Relaxed surfaces of Nb4N5 (I-4m2)

Miller indices refer to the conventional cell with roughly a = 3.0 Å, c = 21.5 Å. A slab's termination, or an adsorbate's site, needn't be the most stable one. Unless it was free, the lattice is the bulk crystal's, which may come from another functional.

A (001) slab with H added as an adsorbate (HN25Nb20), relaxed in RPBE with the first 25 atoms held:
46
Lattice="2.967 5.934 0 -5.934 2.967 0 0 0 24.1123" pbc="T T F"
N 0 0 6.128
N -2.967 2.967 6.128
N 0 2.967 6.128
N -2.967 5.934 6.128
N 0 5.934 6.128
Nb -1.484 1.484 6.721
Nb -4.451 4.451 6.721
Nb -1.484 4.451 6.721
Nb 1.484 4.451 6.721
Nb -1.484 7.418 6.721
N -2.967 1.484 8.482
N 0 1.484 8.482
N -2.967 4.451 8.482
N 0 4.451 8.482
N -2.967 7.418 8.482
Nb -4.451 2.967 9.386
Nb -1.484 2.967 9.386
Nb 1.484 2.967 9.386
Nb -1.484 5.934 9.386
Nb 1.484 5.934 9.386
N 0 0 10.806
N -2.967 2.967 10.806
N 0 2.967 10.806
N -2.967 5.934 10.806
N 0 5.934 10.806
Nb -2.967 1.484 12.224
Nb 0 1.484 12.222
Nb -2.967 4.45 12.224
Nb -0.001 4.452 12.219
Nb -2.966 7.416 12.219
N -4.44 2.966 13.149
N -1.494 2.965 13.149
N -4.446 5.93 13.123
N -1.483 5.933 13.124
N 1.479 5.936 13.123
Nb -1.451 1.436 14.852
Nb 1.484 4.447 14.864
Nb -4.483 4.491 14.852
Nb -1.444 4.484 14.853
Nb -1.523 7.378 14.853
N -0.012 0.006 15.474
N 0.012 2.953 15.474
N -2.956 5.936 15.467
N -0.011 5.924 15.467
N -2.967 2.963 15.604
H -2.967 2.962 16.636
